Relaxed point defects in CaSrSi (Pnma)

Each is one defect in a periodic cell, named by the atoms that it adds and removes. Nearby atoms may have rearranged, and its site needn't be the most stable one. Unless it was free, the lattice is the bulk crystal's, which may come from another functional.

Sr in place of one Si atom (Ca16Si15Sr17, charge +1, atomic moments summing to 0.8 μB), relaxed in r2SCAN:
48
Lattice="-8.0954 0 9.097 -8.0954 0 -9.097 -8.0954 -9.8655 0" pbc="T T T"
Sr -12.32 -6.112 -7.549
Sr -8.412 -1.685 -6.285
Sr -15.228 -8.648 -5.671
Si -14.001 -3.656 -5.53
Ca -11.007 -3.768 -5.192
Ca -13.254 -1.223 -3.897
Ca -13.346 -6.124 -3.769
Ca -5.249 -1.296 -3.736
Si -10.268 -6.213 -3.578
Si -10.154 -1.24 -3.611
Sr -15.969 -3.672 -2.946
Sr -7.901 -3.729 -2.939
Sr -16.031 -8.637 -2.507
Sr -19.973 -8.605 -1.693
Sr -11.909 -8.625 -1.555
Sr -11.927 -3.729 -1.609
Si -6.171 -6.085 -1.088
Si -14.269 -1.309 -1.093
Si -14.277 -6.187 -0.87
Si -6.19 -1.201 -0.856
Ca -9.225 -6.188 -0.682
Ca -17.366 -6.115 -0.652
Ca -9.283 -1.277 -0.646
Ca -22.994 -8.628 0.298
Ca -14.923 -3.733 0.631
Ca -6.832 -3.68 0.632
Ca -14.971 -8.63 0.794
Si -18.058 -8.633 0.936
Si -18.073 -3.726 0.975
Si -9.981 -3.694 0.97
Si -9.746 -8.642 1.076
Sr -12.318 -1.292 1.529
Sr -12.282 -6.17 1.667
Sr -4.195 -1.24 1.665
Sr -8.413 -5.713 2.846
Sr -16.365 -6.148 2.912
Sr -8.248 -1.26 2.909
Si -13.937 -8.623 3.583
Si -14.022 -3.704 3.573
Ca -19.062 -8.643 3.856
Ca -10.869 -8.628 3.882
Ca -11.018 -3.621 3.901
Ca -13.286 -6.162 5.196
Si -10.199 -6.154 5.491
Si -10.272 -1.209 5.525
Sr -16.017 -8.647 6.021
Sr -11.903 -3.701 7.486
Ca -9.224 -1.222 8.41

Sr in place of one Si atom (Ca16Si15Sr17, charge -1, atomic moments summing to 0.3 μB), loosely relaxed in r2SCAN:
48
Lattice="-8.0954 0 9.097 -8.0954 0 -9.097 -8.0954 -9.8655 0" pbc="T T T"
Sr -12.33 -6.142 -7.577
Sr -8.447 -1.63 -6.198
Sr -15.008 -8.657 -5.869
Si -14.02 -3.643 -5.52
Ca -11.039 -3.789 -5.176
Ca -13.294 -1.216 -3.876
Ca -13.361 -6.162 -3.779
Ca -5.258 -1.24 -3.782
Si -10.234 -6.196 -3.553
Si -10.272 -1.316 -3.536
Sr -15.965 -3.675 -2.928
Sr -7.888 -3.704 -2.949
Sr -16.001 -8.67 -2.633
Sr -19.969 -8.615 -1.656
Sr -11.917 -8.62 -1.568
Sr -11.924 -3.721 -1.617
Si -6.176 -6.062 -1.126
Si -14.288 -1.317 -1.082
Si -14.273 -6.162 -0.85
Si -6.176 -1.219 -0.844
Ca -9.213 -6.178 -0.665
Ca -17.343 -6.143 -0.661
Ca -9.261 -1.267 -0.648
Ca -23.025 -8.594 0.217
Ca -14.94 -3.709 0.664
Ca -6.835 -3.709 0.654
Ca -14.958 -8.629 0.764
Si -18.021 -8.635 0.944
Si -18.072 -3.73 0.988
Si -9.964 -3.696 0.982
Si -9.757 -8.647 1.088
Sr -12.299 -1.278 1.49
Sr -12.28 -6.171 1.677
Sr -4.2 -1.232 1.684
Sr -16.386 -6.157 2.909
Sr -8.435 -5.759 2.912
Sr -8.26 -1.244 2.898
Si -13.918 -8.628 3.571
Si -14.019 -3.73 3.562
Ca -19.143 -8.656 3.88
Ca -10.8 -8.642 3.938
Ca -11.027 -3.6 3.904
Ca -13.289 -6.166 5.185
Si -10.256 -6.111 5.54
Si -10.225 -1.224 5.548
Sr -16.036 -8.631 5.991
Sr -11.916 -3.688 7.477
Ca -9.221 -1.219 8.436

Ca in place of one Si atom (Ca17Si15Sr16, charge +2, atomic moments summing to 0.5 μB), loosely relaxed in r2SCAN:
48
Lattice="-8.0954 0 9.097 -8.0954 0 -9.097 -8.0954 -9.8655 0" pbc="T T T"
Sr -12.328 -6.084 -7.562
Sr -8.412 -1.697 -6.313
Ca -15.119 -8.642 -5.679
Si -14.02 -3.658 -5.524
Ca -11.014 -3.77 -5.19
Ca -13.246 -1.218 -3.898
Ca -13.389 -6.122 -3.778
Ca -5.281 -1.286 -3.766
Si -10.313 -6.229 -3.58
Si -10.111 -1.235 -3.612
Sr -7.89 -3.75 -2.943
Sr -15.98 -3.647 -2.938
Sr -16.103 -8.635 -2.394
Sr -19.987 -8.628 -1.691
Sr -11.936 -8.63 -1.552
Sr -11.937 -3.753 -1.618
Si -6.164 -6.068 -1.083
Si -14.268 -1.315 -1.099
Si -14.284 -6.198 -0.877
Si -6.189 -1.182 -0.871
Ca -9.219 -6.191 -0.696
Ca -17.376 -6.087 -0.633
Ca -9.288 -1.313 -0.635
Ca -22.949 -8.63 0.294
Ca -14.928 -3.746 0.63
Ca -6.84 -3.658 0.623
Ca -14.968 -8.631 0.819
Si -18.078 -8.641 0.931
Si -18.089 -3.711 0.969
Si -9.997 -3.71 0.96
Si -9.657 -8.638 1.111
Sr -12.337 -1.315 1.521
Sr -12.292 -6.179 1.675
Sr -4.197 -1.221 1.677
Sr -8.41 -5.709 2.783
Sr -16.373 -6.152 2.923
Sr -8.275 -1.242 2.92
Si -13.912 -8.619 3.589
Si -14.017 -3.729 3.577
Ca -19.108 -8.641 3.839
Ca -10.805 -8.63 3.877
Ca -11.013 -3.628 3.899
Ca -13.247 -6.177 5.208
Si -10.119 -6.177 5.488
Si -10.309 -1.196 5.522
Sr -16.027 -8.642 6.013
Sr -11.922 -3.657 7.486
Ca -9.214 -1.209 8.407

Ca in place of one Si atom (Ca17Si15Sr16, charge +4), relaxed in r2SCAN:
48
Lattice="-8.0954 0 9.097 -8.0954 0 -9.097 -8.0954 -9.8655 0" pbc="T T T"
Ca -15.104 -8.643 -8.833
Sr -12.18 -6.004 -7.578
Sr -8.466 -1.468 -6.27
Ca -14.054 -8.595 -5.684
Si -14.036 -3.774 -5.563
Ca -10.991 -3.722 -5.21
Ca -13.317 -1.258 -3.887
Si -10.293 -6.204 -3.62
Ca -13.282 -5.925 -3.634
Ca -5.195 -1.463 -3.633
Si -10.248 -1.258 -3.571
Sr -16.042 -3.721 -2.938
Sr -7.947 -3.687 -2.934
Sr -16.216 -8.658 -2.624
Sr -20.087 -8.628 -1.632
Sr -11.968 -8.636 -1.625
Sr -11.926 -3.634 -1.564
Si -6.21 -6.146 -1.019
Si -14.31 -1.273 -1.018
Si -14.318 -6.198 -0.904
Si -6.241 -1.21 -0.901
Ca -9.318 -6.172 -0.726
Ca -17.36 -6.124 -0.655
Ca -9.287 -1.288 -0.645
Ca -14.964 -3.693 0.623
Ca -6.884 -3.737 0.611
Ca -15.024 -8.646 0.763
Si -18.125 -8.645 0.928
Si -9.894 -8.641 1.01
Si -18.058 -3.698 0.962
Si -9.975 -3.727 0.97
Sr -12.189 -1.403 1.524
Sr -12.327 -6.211 1.633
Sr -4.225 -1.223 1.615
Sr -8.484 -5.94 2.82
Sr -16.311 -6.058 2.891
Sr -8.216 -1.36 2.884
Si -14.018 -8.638 3.585
Si -14.045 -3.636 3.578
Ca -18.597 -8.645 3.854
Ca -10.901 -8.646 3.884
Ca -11.007 -3.691 3.888
Ca -13.327 -6.159 5.209
Si -10.252 -6.176 5.524
Si -10.286 -1.232 5.485
Sr -15.954 -8.647 6.083
Sr -11.912 -3.78 7.515
Ca -9.307 -1.247 8.377

Ca in place of one Si atom (Ca17Si15Sr16, charge -2, atomic moments summing to 0.5 μB), relaxed in r2SCAN:
48
Lattice="-8.0954 0 9.097 -8.0954 0 -9.097 -8.0954 -9.8655 0" pbc="T T T"
Ca -15.002 -8.637 -8.819
Sr -12.299 -6.169 -7.574
Sr -8.421 -1.514 -6.189
Ca -14.542 -8.704 -5.673
Si -14.015 -3.678 -5.538
Ca -11.014 -3.772 -5.193
Ca -13.289 -1.231 -3.906
Ca -13.316 -6.128 -3.767
Ca -5.197 -1.305 -3.772
Si -10.215 -6.197 -3.588
Si -10.285 -1.316 -3.529
Sr -7.903 -3.711 -2.954
Sr -15.987 -3.675 -2.946
Sr -16.036 -8.65 -2.681
Sr -20.024 -8.621 -1.64
Sr -11.942 -8.631 -1.609
Sr -11.95 -3.681 -1.621
Si -6.223 -6.096 -1.082
Si -14.329 -1.318 -1.124
Si -14.275 -6.145 -0.866
Si -6.173 -1.243 -0.868
Ca -9.27 -6.168 -0.699
Ca -17.325 -6.137 -0.661
Ca -9.244 -1.263 -0.655
Ca -14.94 -8.634 0.727
Ca -14.964 -3.688 0.672
Ca -6.867 -3.718 0.658
Si -17.983 -8.637 0.922
Si -9.869 -8.647 1.02
Si -18.075 -3.721 0.987
Si -9.966 -3.706 0.977
Sr -12.329 -1.244 1.48
Sr -12.321 -6.181 1.672
Sr -4.211 -1.231 1.672
Sr -16.344 -6.15 2.894
Sr -8.42 -5.893 2.912
Sr -8.236 -1.279 2.888
Si -13.932 -8.636 3.562
Si -14.036 -3.743 3.57
Ca -19.096 -8.671 3.859
Ca -10.756 -8.626 3.933
Ca -11.027 -3.631 3.884
Ca -13.311 -6.182 5.199
Si -10.205 -1.243 5.529
Si -10.31 -6.083 5.573
Sr -16.016 -8.666 6.014
Sr -11.931 -3.73 7.484
Ca -9.259 -1.238 8.418

Ca in place of one Si atom (Ca17Si15Sr16, charge -4), loosely relaxed in r2SCAN:
48
Lattice="-8.0954 0 9.097 -8.0954 0 -9.097 -8.0954 -9.8655 0" pbc="T T T"
Ca -14.995 -8.653 -8.761
Sr -12.256 -6.147 -7.584
Sr -8.39 -1.475 -6.214
Ca -14.515 -8.643 -5.585
Si -14.016 -3.69 -5.563
Ca -11.03 -3.765 -5.198
Ca -13.288 -1.265 -3.892
Ca -13.299 -6.131 -3.756
Ca -5.236 -1.306 -3.739
Si -10.204 -6.177 -3.596
Si -10.311 -1.337 -3.52
Sr -15.984 -3.736 -2.99
Sr -7.945 -3.674 -2.988
Sr -16.03 -8.621 -2.643
Sr -11.989 -8.649 -1.666
Sr -20.032 -8.627 -1.642
Sr -11.978 -3.706 -1.593
Si -6.242 -6.133 -1.067
Si -14.346 -1.307 -1.11
Si -14.296 -6.141 -0.869
Si -6.187 -1.248 -0.837
Ca -9.273 -6.191 -0.721
Ca -17.312 -6.138 -0.657
Ca -9.237 -1.264 -0.655
Ca -6.865 -3.74 0.648
Ca -14.95 -8.616 0.749
Ca -14.962 -3.676 0.676
Si -17.98 -8.632 0.92
Si -9.914 -8.648 0.959
Si -18.059 -3.715 0.984
Si -9.955 -3.717 0.975
Sr -12.31 -1.246 1.469
Sr -12.298 -6.182 1.659
Sr -4.182 -1.226 1.676
Sr -16.325 -6.138 2.919
Sr -8.412 -5.887 2.902
Sr -8.227 -1.291 2.893
Si -13.887 -8.645 3.576
Si -14.043 -3.728 3.568
Ca -19.093 -8.648 3.867
Ca -10.655 -8.636 3.915
Ca -11.053 -3.642 3.877
Ca -13.33 -6.17 5.209
Si -10.22 -1.252 5.502
Si -10.356 -6.058 5.577
Sr -16.007 -8.679 6.028
Sr -11.948 -3.728 7.471
Ca -9.257 -1.245 8.375

Ca in place of one Si atom (Ca17Si15Sr16, charge +3, atomic moments summing to 0.2 μB), relaxed in r2SCAN:
48
Lattice="-8.0954 0 9.097 -8.0954 0 -9.097 -8.0954 -9.8655 0" pbc="T T T"
Sr -12.284 -6.115 -7.575
Sr -8.482 -1.711 -6.304
Ca -15.078 -8.635 -5.777
Si -14.026 -3.75 -5.538
Ca -11.026 -3.801 -5.184
Ca -13.266 -1.241 -3.89
Ca -13.361 -6.134 -3.713
Ca -5.271 -1.282 -3.707
Si -10.302 -6.244 -3.58
Si -10.147 -1.257 -3.603
Sr -15.983 -3.688 -2.931
Sr -7.893 -3.72 -2.932
Sr -16.088 -8.643 -2.449
Sr -19.971 -8.624 -1.704
Sr -11.923 -3.754 -1.595
Sr -11.912 -8.64 -1.539
Si -6.155 -6.068 -1.08
Si -14.265 -1.349 -1.068
Si -14.267 -6.214 -0.864
Si -6.182 -1.19 -0.861
Ca -9.215 -6.189 -0.698
Ca -17.347 -6.11 -0.639
Ca -9.27 -1.299 -0.642
Ca -22.984 -8.64 0.136
Ca -14.912 -3.753 0.631
Ca -6.828 -3.675 0.618
Ca -14.963 -8.641 0.808
Si -18.057 -8.641 0.927
Si -18.088 -3.735 0.969
Si -9.996 -3.692 0.966
Si -9.608 -8.645 1.132
Sr -12.284 -1.294 1.506
Sr -12.286 -6.188 1.683
Sr -4.197 -1.244 1.677
Sr -8.482 -5.697 2.798
Sr -16.367 -6.151 2.902
Sr -8.268 -1.263 2.903
Si -13.904 -8.639 3.589
Si -14.027 -3.65 3.59
Ca -19.076 -8.64 3.829
Ca -10.82 -8.642 3.895
Ca -11.031 -3.607 3.907
Ca -13.268 -6.172 5.194
Si -10.148 -6.171 5.495
Si -10.299 -1.186 5.517
Sr -16.034 -8.649 5.957
Sr -11.918 -3.664 7.49
Ca -9.214 -1.23 8.399

Ca in place of one Si atom (Ca17Si15Sr16, charge +1, atomic moments summing to 0.8 μB), loosely relaxed in r2SCAN:
48
Lattice="-8.0954 0 9.097 -8.0954 0 -9.097 -8.0954 -9.8655 0" pbc="T T T"
Sr -12.304 -6.086 -7.58
Sr -8.43 -1.626 -6.276
Ca -14.797 -8.646 -5.744
Si -14.015 -3.676 -5.52
Ca -11.022 -3.77 -5.188
Ca -13.264 -1.216 -3.895
Ca -13.404 -6.185 -3.813
Ca -5.25 -1.291 -3.74
Si -10.287 -6.211 -3.575
Si -10.179 -1.254 -3.591
Sr -15.981 -3.685 -2.942
Sr -7.912 -3.734 -2.926
Sr -16.053 -8.598 -2.558
Sr -19.982 -8.605 -1.693
Sr -11.94 -8.635 -1.601
Sr -11.953 -3.753 -1.626
Si -6.192 -6.085 -1.059
Si -14.28 -1.315 -1.089
Si -14.276 -6.181 -0.882
Si -6.189 -1.196 -0.866
Ca -9.229 -6.185 -0.68
Ca -9.273 -1.275 -0.652
Ca -17.36 -6.103 -0.649
Ca -23.001 -8.64 0.243
Ca -14.927 -3.721 0.643
Ca -6.842 -3.688 0.646
Ca -14.977 -8.631 0.779
Si -18.064 -8.63 0.936
Si -18.073 -3.713 0.981
Si -9.981 -3.702 0.974
Si -9.706 -8.645 1.09
Sr -12.319 -1.315 1.508
Sr -12.305 -6.177 1.691
Sr -4.208 -1.225 1.691
Sr -16.364 -6.146 2.917
Sr -8.415 -5.775 2.908
Sr -8.259 -1.261 2.913
Si -13.92 -8.62 3.581
Si -14.042 -3.7 3.582
Ca -19.107 -8.65 3.861
Ca -10.787 -8.61 3.911
Ca -11.033 -3.631 3.914
Ca -13.308 -6.161 5.215
Si -10.266 -1.213 5.522
Si -10.277 -6.098 5.555
Sr -16.032 -8.647 6.008
Sr -11.927 -3.693 7.489
Ca -9.224 -1.226 8.398

Ca in place of one Si atom (Ca17Si15Sr16, charge -1, atomic moments summing to 1.3 μB), relaxed in r2SCAN:
48
Lattice="-8.0954 0 9.097 -8.0954 0 -9.097 -8.0954 -9.8655 0" pbc="T T T"
Ca -14.945 -8.638 -8.796
Sr -12.325 -6.158 -7.578
Sr -8.424 -1.512 -6.182
Ca -14.722 -8.647 -5.717
Si -14.019 -3.671 -5.531
Ca -11.015 -3.77 -5.202
Ca -13.282 -1.229 -3.903
Ca -13.346 -6.129 -3.787
Ca -5.25 -1.299 -3.763
Si -10.245 -6.208 -3.593
Si -10.286 -1.339 -3.523
Sr -15.99 -3.692 -2.929
Sr -7.912 -3.723 -2.941
Sr -16.053 -8.648 -2.709
Sr -19.994 -8.623 -1.666
Sr -11.917 -8.631 -1.601
Sr -11.941 -3.687 -1.607
Si -6.206 -6.113 -1.108
Si -14.307 -1.308 -1.107
Si -14.275 -6.156 -0.883
Si -6.184 -1.243 -0.869
Ca -9.247 -6.187 -0.677
Ca -17.347 -6.145 -0.663
Ca -9.265 -1.265 -0.657
Ca -14.961 -8.637 0.723
Ca -14.957 -3.679 0.658
Ca -6.864 -3.743 0.662
Si -18.014 -8.641 0.922
Si -9.796 -8.644 1.048
Si -18.07 -3.721 0.977
Si -9.969 -3.707 0.979
Sr -12.342 -1.25 1.526
Sr -12.295 -6.188 1.666
Sr -4.205 -1.235 1.668
Sr -16.346 -6.133 2.889
Sr -8.434 -5.903 2.933
Sr -8.237 -1.278 2.888
Si -13.928 -8.636 3.554
Si -14.022 -3.726 3.572
Ca -18.975 -8.645 3.845
Ca -10.732 -8.642 3.939
Ca -11.013 -3.64 3.895
Ca -13.295 -6.18 5.185
Si -10.249 -1.223 5.507
Si -10.301 -6.087 5.578
Sr -15.999 -8.649 6.026
Sr -11.932 -3.73 7.484
Ca -9.247 -1.23 8.418

One Si vacancy (Ca32Si31Sr32, charge +3, atomic moments summing to 0.2 μB), relaxed in r2SCAN:
95
Lattice="8.0954 -9.8655 9.097 -8.0954 -9.8655 9.097 8.0954 -9.8655 -9.097" pbc="T T T"
Sr 7.762 -11.273 -6.252
Si 10.262 -13.513 -5.512
Ca 5.186 -13.604 -5.212
Ca 5.226 -8.637 -5.221
Si 5.935 -11.097 -3.601
Sr 8.246 -13.563 -2.929
Sr 4.226 -13.555 -1.651
Sr 4.196 -8.637 -1.613
Si 1.86 -11.098 -0.971
Si 1.862 -6.175 -0.969
Si 1.884 -16.029 -0.934
Si 9.96 -16.046 -0.942
Ca 6.905 -16.03 -0.696
Ca 6.876 -11.125 -0.651
Ca 1.223 -18.5 0.584
Ca 9.233 -18.502 0.694
Ca 9.284 -13.552 0.662
Ca 1.197 -13.547 0.661
Ca 1.182 -8.637 0.694
Ca 1.199 -3.725 0.664
Si 6.212 -8.637 0.937
Si 6.126 -18.502 0.98
Si 14.409 -18.501 1.028
Si 6.215 -13.569 0.962
Sr 3.981 -21.127 1.56
Sr 11.922 -20.967 1.65
Sr 3.983 -15.872 1.557
Sr 3.859 -11.087 1.624
Sr 3.859 -6.188 1.626
Sr 11.922 -16.035 1.651
Sr -0.335 -15.863 2.843
Sr 7.946 -21.023 2.924
Sr 7.946 -15.98 2.925
Sr -0.209 -11.096 2.925
Sr 7.911 -11.1 2.935
Sr -0.208 -6.178 2.926
Si 10.235 -23.434 3.599
Si 10.229 -18.501 3.59
Si 2.167 -13.628 3.582
Si 10.233 -13.567 3.601
Si 2.168 -8.637 3.596
Ca 5.245 -23.455 3.901
Ca 5.463 -18.501 3.887
Ca -2.912 -13.534 3.886
Ca 5.247 -13.549 3.901
Ca -2.87 -8.636 3.889
Ca 5.229 -8.636 3.881
Ca 10.941 -20.961 5.225
Ca 10.94 -16.042 5.225
Ca 2.841 -11.112 5.234
Ca 2.842 -6.164 5.235
Ca 2.871 -21.057 5.313
Ca 2.872 -15.945 5.313
Si 5.878 -20.941 5.506
Si 5.879 -16.061 5.507
Si -2.161 -16.042 5.496
Si -2.184 -11.104 5.513
Si 5.914 -11.102 5.526
Si -2.184 -6.169 5.513
Sr 8.273 -23.434 6.189
Sr 8.312 -18.502 6.231
Sr 0.15 -13.576 6.167
Sr 8.273 -13.57 6.192
Sr 0.183 -8.637 6.157
Sr 0.023 -18.5 6.311
Sr -3.87 -13.582 7.447
Sr 4.229 -23.49 7.513
Sr 4.25 -18.502 7.539
Sr 4.232 -13.512 7.514
Sr -3.871 -8.636 7.461
Sr 4.223 -8.638 7.496
Si 1.862 -20.944 8.123
Si 1.86 -16.059 8.121
Si -6.212 -11.107 8.165
Si 1.865 -11.092 8.155
Ca 6.915 -25.908 8.414
Ca 6.882 -20.969 8.439
Ca -1.222 -16.013 8.447
Ca 6.885 -16.034 8.44
Ca -1.19 -11.107 8.4
Ca 6.915 -11.095 8.416
Ca 1.181 -18.501 9.794
Ca 1.188 -13.587 9.759
Si 6.207 -23.44 10.076
Si 6.22 -18.502 10.079
Si -1.881 -13.568 10.061
Si 6.21 -13.564 10.076
Sr 3.849 -20.949 10.739
Sr 3.849 -16.053 10.739
Sr -0.184 -16.038 12.032
Si 2.154 -18.501 12.694
Ca 2.837 -20.956 14.335
Ca 2.837 -16.046 14.334
Si -2.181 -16.036 14.621
Sr 0.152 -18.499 15.243

One Ca vacancy (Ca31Si32Sr32, charge -2), relaxed in r2SCAN:
95
Lattice="8.0954 -9.8655 9.097 -8.0954 -9.8655 9.097 8.0954 -9.8655 -9.097" pbc="T T T"
Sr 8.009 -10.797 -6.346
Si 10.25 -13.551 -5.524
Ca 5.283 -13.495 -5.269
Ca 5.154 -8.633 -5.225
Si 5.925 -11.065 -3.612
Sr 8.237 -13.528 -2.96
Sr 4.207 -13.56 -1.636
Sr 4.231 -8.633 -1.635
Si 1.882 -15.917 -1.059
Si 9.913 -16.032 -0.987
Si 1.874 -11.073 -0.953
Si 1.875 -6.191 -0.956
Ca 6.828 -16.032 -0.703
Ca 6.888 -11.098 -0.678
Ca 9.261 -18.497 0.656
Ca 1.183 -13.568 0.664
Ca 9.257 -13.579 0.653
Ca 1.188 -8.63 0.683
Ca 1.184 -3.699 0.662
Si 6.172 -18.498 0.941
Si 6.198 -13.561 0.947
Si 14.111 -18.499 0.958
Si 6.221 -8.633 0.97
Sr 11.935 -20.949 1.591
Sr 3.703 -20.804 1.593
Sr 3.703 -16.195 1.594
Sr 11.936 -16.045 1.591
Sr 3.866 -11.09 1.639
Sr 3.866 -6.173 1.638
Sr -0.086 -16.334 2.749
Sr 7.881 -20.963 2.901
Sr 7.882 -16.035 2.901
Sr -0.186 -11.108 2.892
Sr 7.913 -11.103 2.944
Sr -0.186 -6.158 2.89
Si 10.265 -23.407 3.557
Si 10.184 -18.499 3.598
Si 2.157 -13.579 3.573
Si 10.265 -13.587 3.558
Si 2.167 -8.632 3.593
Ca 5.218 -23.399 3.835
Si 2.234 -18.498 3.763
Ca -2.811 -13.637 3.825
Ca 5.218 -13.597 3.836
Ca 5.247 -18.498 3.903
Ca -2.883 -8.633 3.883
Ca 5.262 -8.632 3.903
Ca 2.844 -20.984 5.25
Ca 10.926 -20.966 5.213
Ca 10.927 -16.031 5.21
Ca 2.823 -11.112 5.211
Ca 2.824 -6.153 5.209
Ca 2.843 -16.014 5.251
Si -2.156 -11.131 5.444
Si -2.157 -6.137 5.444
Si 5.928 -20.976 5.514
Si -2.169 -16.065 5.484
Si 5.927 -16.021 5.513
Si 5.899 -11.115 5.505
Sr 0.147 -13.601 6.136
Sr 8.258 -23.457 6.182
Sr 0.165 -18.499 6.194
Sr 8.26 -18.497 6.19
Sr 8.258 -13.541 6.184
Sr 0.15 -8.632 6.169
Sr 4.192 -18.497 7.45
Sr 4.199 -8.632 7.437
Sr 4.243 -23.459 7.451
Sr -3.888 -13.572 7.463
Sr 4.241 -13.537 7.452
Sr -4.07 -8.633 7.552
Si -6.213 -11.213 8.037
Si 1.816 -11.097 8.111
Si 1.863 -20.968 8.165
Si 1.862 -16.028 8.165
Ca 6.947 -25.959 8.431
Ca 6.889 -20.967 8.407
Ca -1.209 -16.033 8.419
Ca 6.891 -16.028 8.406
Ca -1.269 -11.098 8.394
Ca 6.947 -11.039 8.43
Ca 1.162 -13.552 9.75
Ca 1.2 -18.499 9.798
Si 6.216 -23.451 10.008
Si -1.898 -13.569 10.042
Si 6.216 -13.547 10.009
Si 6.205 -18.497 10.05
Sr 3.868 -20.997 10.732
Sr 3.866 -15.998 10.731
Sr -0.181 -16.029 12.044
Si 2.15 -18.497 12.719
Ca 2.88 -21.001 14.288
Ca 2.879 -15.993 14.29
Si -2.196 -16.016 14.603
Sr 0.283 -18.498 15.441

One Sr vacancy (Ca32Si32Sr31, charge -2), relaxed in r2SCAN:
95
Lattice="8.0954 -9.8655 9.097 -8.0954 -9.8655 9.097 8.0954 -9.8655 -9.097" pbc="T T T"
Sr 7.93 -11.018 -6.077
Si 10.258 -13.52 -5.448
Ca 5.238 -13.597 -5.23
Ca 5.356 -8.631 -5.055
Si 5.813 -11.216 -3.614
Sr 8.269 -13.613 -2.898
Sr 4.269 -13.526 -1.632
Sr 4.208 -8.63 -1.619
Si 1.875 -16.026 -0.976
Si 9.994 -16.05 -0.949
Si 1.868 -11.1 -0.921
Ca 7.088 -10.882 -0.918
Si 1.869 -6.16 -0.922
Ca 6.909 -16.031 -0.648
Ca 1.185 -18.495 0.639
Ca 9.318 -18.496 0.699
Ca 1.206 -13.588 0.708
Ca 9.309 -13.584 0.691
Ca 1.216 -8.63 0.7
Ca 1.207 -3.673 0.708
Si 6.248 -13.515 0.929
Si 6.264 -18.495 0.953
Si 14.305 -18.495 1.014
Si 6.239 -8.631 0.977
Sr 3.958 -11.101 1.583
Sr 3.958 -6.161 1.583
Sr 3.848 -20.93 1.653
Sr 12.002 -20.932 1.7
Sr 3.847 -16.062 1.652
Sr 12.001 -16.059 1.701
Sr 7.914 -11.083 2.833
Sr 7.927 -20.972 2.934
Sr 7.928 -16.019 2.935
Sr -0.148 -11.098 2.924
Sr -0.148 -6.164 2.923
Sr -0.165 -16.108 3.019
Si 2.279 -18.496 3.412
Si 10.248 -23.441 3.609
Si 10.29 -18.496 3.631
Si 2.16 -13.605 3.649
Si 10.249 -13.551 3.608
Si 2.181 -8.631 3.611
Ca 5.23 -23.403 3.876
Ca 5.26 -18.496 3.869
Ca 5.228 -13.59 3.877
Ca -2.857 -13.53 3.867
Ca -2.84 -8.631 3.874
Ca 5.238 -8.631 3.883
Ca 10.92 -20.984 5.246
Ca 10.921 -16.008 5.244
Ca 2.873 -11.103 5.223
Ca 2.874 -6.158 5.222
Ca 2.722 -20.81 5.29
Ca 2.72 -16.181 5.29
Si 5.918 -20.952 5.517
Si 5.917 -16.04 5.518
Si -2.282 -15.912 5.483
Si -2.153 -11.075 5.514
Si 5.939 -11.099 5.497
Si -2.153 -6.187 5.514
Sr 8.264 -23.462 6.187
Sr 8.266 -18.495 6.202
Sr 0.172 -13.513 6.199
Sr 8.264 -13.53 6.187
Sr 0.191 -8.63 6.202
Sr 4.219 -23.401 7.467
Sr 4.27 -18.495 7.504
Sr -3.826 -13.6 7.465
Sr 4.219 -13.591 7.468
Sr -3.85 -8.631 7.474
Sr 4.23 -8.631 7.485
Si -6.22 -11.099 8.122
Si 1.898 -11.077 8.149
Si 2.017 -21.049 8.243
Ca -1.008 -16.245 8.18
Si 2.017 -15.943 8.245
Ca 6.901 -25.895 8.449
Ca 6.905 -20.978 8.438
Ca 6.907 -16.014 8.439
Ca -1.187 -11.095 8.448
Ca 6.901 -11.096 8.45
Ca 1.26 -18.496 9.666
Ca 1.212 -13.542 9.79
Si -1.847 -13.613 10.025
Si 6.241 -23.437 10.068
Si 6.253 -18.496 10.069
Si 6.242 -13.555 10.068
Sr 3.881 -20.975 10.767
Sr 3.882 -16.017 10.767
Sr -0.181 -16.045 11.93
Si 2.181 -18.495 12.668
Ca 2.851 -20.959 14.328
Ca 2.851 -16.032 14.328
Si -2.157 -16.029 14.593
Sr 0.18 -18.496 15.238
